Relaxed structures from a DFT study of Al(N(CH3)3) adsorbed on Al/Sc-terminated Al3Sc(111)

They can include metastable forms and reference structures, such as a clean host or a free molecule. Learned potentials proposed many of the starting structures, and made any amorphous part.

A slab (Al49C3H9NSc16), relaxed in rev-vdW-DF2 with the first 32 atoms held:
78
Lattice="11.5808 0 0 -5.7904 10.0292 0 0 0 25" pbc="T T F"
Sc 0 0 6
Al 2.895 0 6
Sc 5.79 0 6
Al 8.686 0 6
Al -1.448 2.507 6
Al 1.448 2.507 6
Al 4.343 2.507 6
Al 7.238 2.507 6
Sc -2.895 5.015 6
Al 0 5.015 6
Sc 2.895 5.015 6
Al 5.79 5.015 6
Al -4.343 7.522 6
Al -1.448 7.522 6
Al 1.448 7.522 6
Al 4.343 7.522 6
Al 1.448 0.836 8.364
Al 4.343 0.836 8.364
Al 7.238 0.836 8.364
Al 10.133 0.836 8.364
Sc 0 3.343 8.364
Al 2.895 3.343 8.364
Sc 5.79 3.343 8.364
Al 8.686 3.343 8.364
Al -1.448 5.85 8.364
Al 1.448 5.85 8.364
Al 4.343 5.85 8.364
Al 7.238 5.85 8.364
Sc -2.895 8.358 8.364
Al 0 8.358 8.364
Sc 2.895 8.358 8.364
Al 5.79 8.358 8.364
Al 0.015 1.678 10.748
Sc 2.894 1.664 10.695
Al -1.437 4.191 10.748
Sc -0.009 6.691 10.696
Sc 5.796 6.691 10.695
Al 1.442 9.178 10.748
Al 4.345 9.178 10.747
Al 5.771 1.68 10.751
Sc 8.686 1.671 10.768
Al 1.413 4.162 10.778
Al 4.371 4.162 10.776
Al 7.221 4.191 10.752
Al -2.899 6.711 10.793
Al 2.892 6.725 10.778
Al -4.328 9.185 10.793
Al -1.471 9.185 10.793
Sc 2.894 5.015 13.045
Sc 5.83 0.023 13.103
Sc 11.532 0.028 13.109
Al -1.144 2.689 13.104
Al 6.937 2.682 13.105
Sc 8.685 4.969 13.103
Al 2.888 9.675 13.104
Al 1.528 2.5 13.261
Al 4.269 2.508 13.259
Al 0.025 5.085 13.269
Al 5.753 5.079 13.26
Al -4.323 7.542 13.256
Al -1.472 7.536 13.258
Al 1.398 7.464 13.271
Al 4.389 7.456 13.26
Al -2.902 10.002 13.256
Al 8.697 1.665 14.608
H 6.527 1.746 16.725
N 8.644 1.698 16.684
H 7.962 3.702 16.729
H 7.244 0.11 16.769
H 10.715 1.284 16.833
H -1.844 3.509 16.776
H 3.867 9.874 16.833
C 7.346 1.14 17.138
C 8.785 3.102 17.142
C 9.764 0.875 17.201
H 7.296 1.146 18.241
H 8.759 3.145 18.245
H 9.76 0.879 18.305

A slab (Al49C3H9NSc16), relaxed in rev-vdW-DF2 with the first 32 atoms held:
78
Lattice="11.5808 0 0 -5.7904 10.0292 0 0 0 25" pbc="T T F"
Sc 0 0 6
Al 2.895 0 6
Sc 5.79 0 6
Al 8.686 0 6
Al -1.448 2.507 6
Al 1.448 2.507 6
Al 4.343 2.507 6
Al 7.238 2.507 6
Sc -2.895 5.015 6
Al 0 5.015 6
Sc 2.895 5.015 6
Al 5.79 5.015 6
Al -4.343 7.522 6
Al -1.448 7.522 6
Al 1.448 7.522 6
Al 4.343 7.522 6
Al 1.448 0.836 8.364
Al 4.343 0.836 8.364
Al 7.238 0.836 8.364
Al 10.133 0.836 8.364
Sc 0 3.343 8.364
Al 2.895 3.343 8.364
Sc 5.79 3.343 8.364
Al 8.686 3.343 8.364
Al -1.448 5.85 8.364
Al 1.448 5.85 8.364
Al 4.343 5.85 8.364
Al 7.238 5.85 8.364
Sc -2.895 8.358 8.364
Al 0 8.358 8.364
Sc 2.895 8.358 8.364
Al 5.79 8.358 8.364
Sc 2.901 1.675 10.695
Sc 8.677 1.676 10.697
Al -1.453 4.163 10.748
Al 1.449 4.163 10.746
Al 2.91 6.693 10.746
Sc 5.79 6.679 10.695
Al 1.458 9.206 10.748
Al -0.003 1.71 10.778
Al 5.787 1.696 10.793
Al 4.359 4.17 10.793
Al 7.215 4.17 10.793
Al -2.914 6.695 10.753
Sc 0 6.686 10.768
Al -4.314 9.177 10.776
Al -1.465 9.206 10.753
Al 4.308 9.177 10.778
Sc -0.001 0 13.045
Al -0.005 4.659 13.101
Sc -2.855 5.037 13.104
Sc 2.847 5.043 13.107
Al -1.748 7.695 13.112
Al 1.753 7.705 13.101
Sc 0.001 9.983 13.104
Al 2.859 0.063 13.258
Al 8.712 0.071 13.271
Al 1.495 2.441 13.261
Al 10.085 2.449 13.27
Al 4.363 2.527 13.256
Al 7.214 2.521 13.258
Al 5.783 4.987 13.256
Al 4.424 7.514 13.261
Al 7.165 7.522 13.258
Al 0.018 6.675 14.607
N 0.022 6.67 16.683
H -1.129 4.894 16.771
H 1.297 4.981 16.765
H -2.076 6.409 16.787
H 2.136 6.558 16.765
H -0.938 8.554 16.788
H 0.848 8.616 16.783
C -1.166 5.921 17.162
C 1.266 6.009 17.151
C -0.026 8.072 17.167
H -1.182 5.9 18.265
H 1.294 5.993 18.254
H -0.023 8.092 18.27

A slab (Al49C3H9NSc16), relaxed in rev-vdW-DF2 with the first 32 atoms held:
78
Lattice="11.5808 0 0 -5.7904 10.0292 0 0 0 25" pbc="T T F"
Sc 0 0 6
Al 2.895 0 6
Sc 5.79 0 6
Al 8.686 0 6
Al -1.448 2.507 6
Al 1.448 2.507 6
Al 4.343 2.507 6
Al 7.238 2.507 6
Sc -2.895 5.015 6
Al 0 5.015 6
Sc 2.895 5.015 6
Al 5.79 5.015 6
Al -4.343 7.522 6
Al -1.448 7.522 6
Al 1.448 7.522 6
Al 4.343 7.522 6
Al 1.448 0.836 8.364
Al 4.343 0.836 8.364
Al 7.238 0.836 8.364
Al 10.133 0.836 8.364
Sc 0 3.343 8.364
Al 2.895 3.343 8.364
Sc 5.79 3.343 8.364
Al 8.686 3.343 8.364
Al -1.448 5.85 8.364
Al 1.448 5.85 8.364
Al 4.343 5.85 8.364
Al 7.238 5.85 8.364
Sc -2.895 8.358 8.364
Al 0 8.358 8.364
Sc 2.895 8.358 8.364
Al 5.79 8.358 8.364
Sc 2.901 1.675 10.697
Sc 8.677 1.676 10.697
Al -1.454 4.163 10.748
Al 1.45 4.163 10.746
Al 2.91 6.692 10.747
Sc 5.79 6.679 10.696
Al 1.458 9.207 10.747
Al -0.003 1.71 10.778
Al 5.786 1.696 10.793
Al 4.358 4.17 10.793
Al 7.214 4.17 10.793
Al -2.915 6.694 10.751
Sc 0 6.686 10.765
Al -4.314 9.177 10.776
Al -1.465 9.206 10.752
Al 4.307 9.177 10.778
Sc -0.001 0 13.046
Al -0.007 4.674 13.1
Sc -2.856 5.037 13.103
Sc 2.847 5.043 13.109
Al -1.736 7.689 13.103
Al 1.739 7.697 13.1
Sc 0 9.984 13.103
Al 2.858 0.06 13.26
Al 8.71 0.066 13.269
Al 1.49 2.444 13.261
Al 4.362 2.527 13.256
Al 7.214 2.521 13.258
Al 10.087 2.452 13.271
Al 5.783 4.988 13.256
Al 4.42 7.517 13.262
Al 7.169 7.523 13.259
Al 0.013 6.678 14.631
N -0.029 6.699 16.711
H -0.451 4.625 16.81
H -2.124 6.392 16.78
H 1.977 7.374 16.825
H -1.617 8.101 16.756
H 0.75 8.667 16.809
H 1.282 5.04 16.851
C 0.286 5.336 17.207
C -1.382 7.107 17.162
C 0.985 7.667 17.198
H 0.265 5.321 18.311
H -1.422 7.132 18.264
H 0.99 7.687 18.301
